Relaxed surfaces of Rh2ZrSi (Cmcm)

Miller indices refer to the conventional cell with roughly a = 3.6 Å, b = 9.9 Å, c = 7.0 Å. A slab's termination, or an adsorbate's site, needn't be the most stable one. Unless it was free, the lattice is the bulk crystal's, which may come from another functional.

A (130) slab (20 Rh, 10 Si and 10 Zr atoms), relaxed in r2SCAN:
40
Lattice="6.9332 0 0 0 7.3028 0 0 0 26.2584" pbc="T T F"
Si 1.733 3.148 7.675
Zr 1.733 0.136 8.013
Rh 0.28 4.994 8.236
Rh 3.186 4.994 8.236
Zr 5.2 7.049 8.452
Rh 3.706 2.086 8.62
Rh 6.694 2.086 8.62
Si 5.2 3.98 8.97
Si 1.733 5.226 10.035
Rh 0.317 7.135 10.316
Rh 3.15 7.135 10.316
Zr 1.733 2.418 10.49
Rh 3.782 4.285 10.968
Rh 6.618 4.285 10.968
Zr 5.2 1.822 11.11
Si 5.2 6.263 11.277
Si 1.733 0.495 12.354
Zr 1.733 5.001 12.83
Rh 0.355 2.447 13.08
Rh 3.112 2.447 13.08
Rh 3.822 6.939 13.178
Rh 6.578 6.939 13.178
Zr 5.2 4.385 13.428
Si 5.2 1.588 13.905
Si 1.733 3.123 14.981
Zr 1.733 0.261 15.148
Rh 0.315 5.102 15.29
Rh 3.152 5.102 15.29
Zr 5.2 6.968 15.768
Rh 3.784 2.252 15.942
Rh 6.616 2.252 15.942
Si 5.2 4.16 16.224
Si 1.733 5.406 17.288
Rh 0.239 7.301 17.638
Rh 3.228 7.301 17.638
Zr 1.733 2.337 17.806
Rh 3.747 4.393 18.022
Rh 6.653 4.393 18.022
Zr 5.2 1.948 18.245
Si 5.2 6.238 18.584

A (112) slab (20 Rh, 10 Si and 10 Zr atoms), relaxed in r2SCAN:
40
Lattice="5.232 0 0 2.4806 9.6866 0 0 0 25.837" pbc="T T F"
Si 1.301 0.838 7.656
Rh 2.754 2.704 7.691
Rh 4.002 8.121 8.018
Zr 4.048 5.314 8.155
Rh 6.483 6.817 8.261
Zr 6.342 9.675 8.276
Si 1.448 4.481 8.539
Rh 5.277 2.558 8.616
Si 2.552 7.971 9.893
Rh 1.421 0.308 10.013
Zr 2.848 2.748 10.31
Rh 2.676 5.57 10.431
Rh 5.275 4.548 10.581
Zr 5.153 7.374 10.646
Rh 4.029 0.173 10.985
Si 5.445 2.165 11.057
Rh 2.708 7.681 12.27
Si 6.517 5.725 12.448
Zr 1.622 0.467 12.824
Rh 1.457 3.361 12.79
Rh 4.046 2.079 13.047
Zr 3.881 4.972 13.013
Si 6.698 9.401 13.389
Rh 5.276 7.445 13.567
Si 5.29 3.275 14.78
Rh 1.474 5.267 14.852
Zr 2.83 7.752 15.191
Rh 0.228 0.891 15.256
Rh 5.308 9.556 15.406
Zr 2.655 2.692 15.527
Rh 4.082 5.132 15.824
Si 5.432 7.154 15.944
Rh 5.458 2.881 17.221
Si 4.055 0.958 17.298
Zr 1.642 5.451 17.561
Rh 6.733 8.309 17.576
Zr 1.455 0.126 17.682
Rh 3.981 7.005 17.819
Rh 2.749 2.735 18.145
Si 4.202 4.601 18.181

A (131) slab (20 Rh, 10 Si and 10 Zr atoms), relaxed in r2SCAN:
40
Lattice="7.3028 0 0 2.6658 7.3445 0 0 0 25.8463" pbc="T T F"
Rh 5.55 1.557 7.897
Zr 7.993 2.667 8.224
Si 4.602 6.427 8.153
Si 3.643 2.785 8.447
Rh 5.599 4.317 8.432
Rh 2.713 4.896 8.422
Zr 7.504 6.329 8.651
Rh 0.197 0.166 9.22
Rh 3.012 0.762 9.535
Rh 7.55 4.105 10.421
Zr 5.543 2 10.472
Si 2.108 5.624 10.562
Si 1.102 1.769 10.756
Rh 2.998 3.312 10.786
Zr 4.894 5.494 10.828
Rh 7.472 6.742 11.469
Rh 2.971 7.259 12.099
Zr 2.961 1.172 12.672
Si 6.774 4.797 12.722
Rh 7.684 2.576 12.896
Rh 4.838 3.318 12.95
Si 5.748 1.098 13.125
Zr 2.258 4.722 13.174
Rh 4.914 5.98 13.748
Rh 7.716 6.497 14.378
Zr 0.325 0.4 15.018
Rh 2.221 2.582 15.06
Si 4.117 4.125 15.091
Si 3.111 0.27 15.284
Rh 4.972 1.789 15.425
Zr 6.979 3.894 15.374
Rh 2.207 5.132 16.311
Rh 5.022 5.728 16.626
Zr 7.684 6.91 17.195
Rh 2.506 0.998 17.424
Rh 6.923 1.578 17.415
Si 1.577 3.109 17.399
Zr 4.529 3.227 17.622
Si 3.283 6.812 17.693
Rh 6.972 4.337 17.949

A (021) slab (12 Rh, 6 Si and 6 Zr atoms), relaxed in r2SCAN:
24
Lattice="3.6026 0 0 1.8013 8.497 0 0 0 25.9196" pbc="T T F"
Zr 3.603 0.949 7.713
Si 1.801 5.727 8.123
Rh 3.603 7.522 8.129
Rh 1.801 3.351 8.307
Rh 3.603 5.179 9.606
Si 3.603 2.744 9.743
Rh 1.801 1.1 9.909
Zr 1.801 7.398 10.405
Zr 1.801 3.935 11.52
Rh 3.603 1.794 12.043
Si 1.801 0.146 12.162
Rh 3.603 6.186 12.261
Rh 1.801 8.013 13.658
Si 1.801 5.556 13.758
Rh 3.603 3.908 13.876
Zr 1.801 1.767 14.399
Zr 3.603 6.801 15.515
Rh 1.801 4.601 16.01
Si 3.603 2.957 16.177
Rh 3.603 0.523 16.313
Rh 1.801 2.351 17.613
Rh 1.801 6.676 17.79
Si 3.603 8.472 17.796
Zr 3.603 4.752 18.207
